Relaxed structures: R-3c Al2O3(01-12) on P2/c NiWO4(120)

2 cells of Al2O3(01-12) on 1 of NiWO4(120), with [2-1-10] along [001]; the film is strained by +4.8% and +2.9% in the plane and −2.4% along its normal. The learned potential PET-MAD placed the film on the substrate, for up to three pairs of terminations. DFT then relaxed up to 6 Å on each side of the interface, with the rest of the substrate held and the rest of the film rigid, and the same atoms of each slab alone.

The interface (40 Al, 16 Ni, 124 O and 16 W atoms), relaxed in r2SCAN+rVV10:
196
Lattice="4.89 0 0 -0.0401 10.7144 0 0 0 50.4" pbc="T T F"
O 0.711 5.124 6.842
O 4.346 8.455 6.959
Ni 0.626 6.974 7.407
O 1.527 2.332 7.801
W 1.45 4.073 8.09
O 2.759 10.478 8.107
O 3.063 4.756 8.254
O 2.135 7.769 8.394
W 3.605 9.003 8.485
Ni 1.275 0.723 9.047
O 4.682 7.123 9.312
O 0.288 9.588 9.364
O 4.431 1.648 9.532
O 0.574 4.386 9.624
Ni 3.745 5.429 10.001
W 1.246 7.885 10.342
O 2.782 8.948 10.469
O 2.008 6.321 10.734
O 2.957 3.675 10.772
O 2.145 1.015 10.891
W 3.71 2.065 11.067
Ni 1.262 4.473 11.583
O 0.451 8.313 11.877
O 4.605 0.383 11.957
O 0.374 2.723 11.985
O 4.434 5.591 11.953
Ni 3.644 9.368 12.341
W 1.253 1.059 12.852
O 2.817 2.132 13.043
O 2.912 7.599 13.192
O 1.978 10.174 13.186
O 2.114 4.926 13.335
W 3.678 6 13.526
Ni 1.222 8.422 13.939
O 4.423 9.459 14.342
O 0.487 1.475 14.432
O 4.559 4.284 14.373
O 0.351 6.651 14.4
Ni 3.688 2.512 14.834
W 1.232 4.935 15.248
O 2.796 6.008 15.439
O 2.932 0.761 15.588
O 1.998 3.336 15.582
O 2.094 8.802 15.731
W 3.657 9.876 15.922
Ni 1.242 1.584 16.335
O 4.444 2.621 16.738
O 0.467 5.351 16.828
O 4.538 8.16 16.769
O 0.332 10.527 16.797
Ni 3.667 6.388 17.23
W 1.212 8.811 17.644
O 2.776 9.884 17.835
O 2.912 4.637 17.984
O 1.978 7.212 17.978
O 2.113 1.964 18.127
W 3.678 3.037 18.318
Ni 1.222 5.46 18.731
O 4.423 6.497 19.134
O 4.559 1.322 19.165
O 0.351 3.688 19.192
O 0.447 9.227 19.224
Ni 3.647 10.264 19.627
W 1.232 1.973 20.04
O 2.796 3.046 20.231
O 1.998 0.373 20.374
O 2.892 8.513 20.38
O 2.094 5.84 20.523
W 3.655 6.904 20.711
Ni 1.206 9.344 21.156
O 0.455 2.392 21.616
O 4.533 5.213 21.567
O 0.33 7.58 21.584
O 4.406 10.362 21.626
Ni 3.649 3.459 22.033
W 1.208 5.884 22.468
O 2.792 6.927 22.664
O 2.891 1.697 22.805
O 1.964 4.267 22.776
O 2.091 9.737 23.013
W 3.703 0.149 23.194
Ni 1.158 2.565 23.529
O 4.335 3.548 24.009
O 0.47 6.317 23.996
O 0.349 0.772 24.058
O 4.574 9.052 24.128
Ni 3.682 7.195 24.461
W 1.281 9.662 24.873
O 2.851 0.145 25.082
O 1.862 3.302 25.27
O 2.132 8.185 25.257
W 3.498 3.837 25.573
O 3.531 5.626 25.686
O 0.631 10.223 26.537
O 4.297 2.465 26.575
Ni 3.767 0.426 26.814
O 2.97 4.239 27.925
O 2.239 1.468 27.974
O 3.013 9.588 27.958
O 2.162 6.905 28.061
Al 1.367 10.44 28.239
Al 3.748 2.529 28.305
Al 1.497 5.186 28.419
Al 3.677 7.795 28.413
O 4.756 0.863 28.836
O 0.424 3.62 28.902
O 4.771 6.251 28.881
O 0.343 8.898 28.91
Al 1.401 2.062 29.577
Al 3.844 4.77 29.628
Al 1.327 7.496 29.629
Al 3.752 10.13 29.652
O 2.095 0.134 30.037
O 3.083 2.85 30.029
O 2.156 5.483 30.097
O 3.022 8.232 30.083
O 0.629 1.997 31.29
O 4.577 4.681 31.326
O 0.598 7.359 31.318
O 4.536 10.042 31.323
Al 1.383 0.084 31.705
Al 3.828 2.758 31.7
Al 1.379 5.424 31.727
Al 3.797 8.119 31.73
O 2.877 1.271 32.372
O 2.33 3.944 32.392
O 2.856 6.631 32.392
O 2.298 9.311 32.394
Al 1.377 2.46 33.038
Al 3.813 5.139 33.036
Al 1.357 7.817 33.038
Al 3.793 10.496 33.036
O 0.64 0.545 33.403
O 4.569 3.221 33.403
O 0.62 5.902 33.403
O 4.549 8.578 33.403
O 2.127 2.366 34.722
O 3.068 5.045 34.721
O 2.107 7.723 34.722
O 3.048 10.402 34.721
Al 1.391 0.453 35.086
Al 3.823 3.131 35.088
Al 1.371 5.81 35.086
Al 3.803 8.489 35.088
O 4.778 1.641 35.758
O 0.423 4.318 35.755
O 4.758 6.998 35.758
O 0.403 9.675 35.755
Al 3.831 0.15 36.426
Al 1.377 2.829 36.424
Al 3.811 5.507 36.426
Al 1.357 8.187 36.424
O 2.133 0.912 36.791
O 3.074 3.593 36.791
O 2.113 6.269 36.791
O 3.054 8.95 36.791
O 4.581 0.056 38.11
O 0.632 2.736 38.11
O 4.561 5.413 38.11
O 0.612 8.093 38.11
Al 1.387 0.822 38.476
Al 3.824 3.501 38.475
Al 1.367 6.179 38.476
Al 3.804 8.858 38.475
O 2.876 2.009 39.143
O 2.322 4.689 39.147
O 2.856 7.366 39.143
O 2.301 10.046 39.147
Al 3.824 0.521 39.806
Al 1.382 3.199 39.808
Al 3.804 5.878 39.806
Al 1.362 8.556 39.808
O 0.623 1.275 40.213
O 4.581 3.949 40.213
O 0.603 6.632 40.213
O 4.561 9.306 40.213
O 3.06 0.462 41.441
O 2.148 3.138 41.442
O 3.04 5.819 41.441
O 2.128 8.495 41.442
Al 1.356 1.161 41.923
Al 3.852 3.841 41.925
Al 1.336 6.518 41.923
Al 3.832 9.198 41.925
O 4.801 2.368 42.683
O 0.394 5.042 42.674
O 4.781 7.726 42.683
O 0.374 10.399 42.674
Al 3.672 0.812 43.125
Al 1.532 3.486 43.125
Al 3.652 6.17 43.125
Al 1.512 8.843 43.125
O 2.199 1.767 43.525
O 3.001 4.447 43.526
O 2.179 7.124 43.525
O 2.981 9.804 43.526

The strained slab of R-3c Al2O3(01-12) alone (40 Al and 60 O atoms), relaxed in r2SCAN+rVV10:
100
Lattice="4.89 0 0 -0.0401 10.7144 0 0 0 28.8" pbc="T T F"
O 2.203 1.519 6.64
O 3.004 4.199 6.642
O 2.183 6.876 6.641
O 2.984 9.556 6.642
Al 3.67 2.478 7.04
Al 1.532 5.154 7.039
Al 3.65 7.836 7.04
Al 1.512 10.511 7.039
O 4.809 0.922 7.494
O 0.402 3.599 7.488
O 4.789 6.279 7.494
O 0.382 8.956 7.488
Al 1.351 2.121 8.236
Al 3.848 4.8 8.239
Al 1.331 7.479 8.236
Al 3.827 10.158 8.239
O 2.162 0.142 8.724
O 3.054 2.823 8.724
O 2.142 5.499 8.724
O 3.034 8.18 8.724
O 0.624 2.014 9.943
O 4.579 4.69 9.944
O 0.604 7.371 9.943
O 4.559 10.047 9.944
Al 1.4 0.082 10.36
Al 3.821 2.762 10.358
Al 1.381 5.44 10.36
Al 3.801 8.119 10.358
O 2.878 1.276 11.031
O 2.331 3.956 11.034
O 2.858 6.633 11.032
O 2.311 9.313 11.034
Al 1.38 2.467 11.674
Al 3.816 5.146 11.673
Al 1.36 7.824 11.674
Al 3.796 10.503 11.673
O 0.643 0.553 12.039
O 4.572 3.228 12.039
O 0.623 5.91 12.039
O 4.552 8.586 12.039
O 2.13 2.373 13.359
O 3.071 5.053 13.358
O 2.11 7.73 13.359
O 3.051 10.41 13.358
Al 1.393 0.461 13.723
Al 3.826 3.139 13.725
Al 1.373 5.818 13.723
Al 3.806 8.496 13.725
O 4.781 1.648 14.395
O 0.425 4.325 14.392
O 4.761 7.006 14.395
O 0.405 9.683 14.392
Al 3.834 0.157 15.062
Al 1.38 2.837 15.061
Al 3.814 5.514 15.062
Al 1.36 8.194 15.061
O 2.135 0.919 15.427
O 3.077 3.6 15.427
O 2.115 6.276 15.427
O 3.057 8.957 15.427
O 4.584 0.064 16.747
O 0.634 2.743 16.746
O 4.564 5.421 16.747
O 0.614 8.1 16.746
Al 1.389 0.829 17.113
Al 3.827 3.508 17.111
Al 1.369 6.186 17.113
Al 3.807 8.865 17.111
O 2.879 2.016 17.78
O 2.324 4.696 17.783
O 2.859 7.373 17.78
O 2.304 10.053 17.783
Al 3.827 0.529 18.443
Al 1.385 3.206 18.444
Al 3.807 5.886 18.443
Al 1.365 8.563 18.444
O 0.626 1.282 18.849
O 4.583 3.956 18.849
O 0.606 6.639 18.849
O 4.563 9.314 18.849
O 3.063 0.469 20.077
O 2.151 3.145 20.078
O 3.043 5.827 20.077
O 2.131 8.502 20.078
Al 1.359 1.168 20.56
Al 3.855 3.848 20.562
Al 1.339 6.525 20.56
Al 3.835 9.205 20.562
O 4.804 2.376 21.319
O 0.397 5.05 21.311
O 4.784 7.733 21.319
O 0.377 10.407 21.311
Al 3.675 0.82 21.762
Al 1.535 3.493 21.762
Al 3.655 6.177 21.762
Al 1.515 8.851 21.762
O 2.202 1.774 22.162
O 3.004 4.454 22.162
O 2.182 7.131 22.162
O 2.984 9.812 22.162
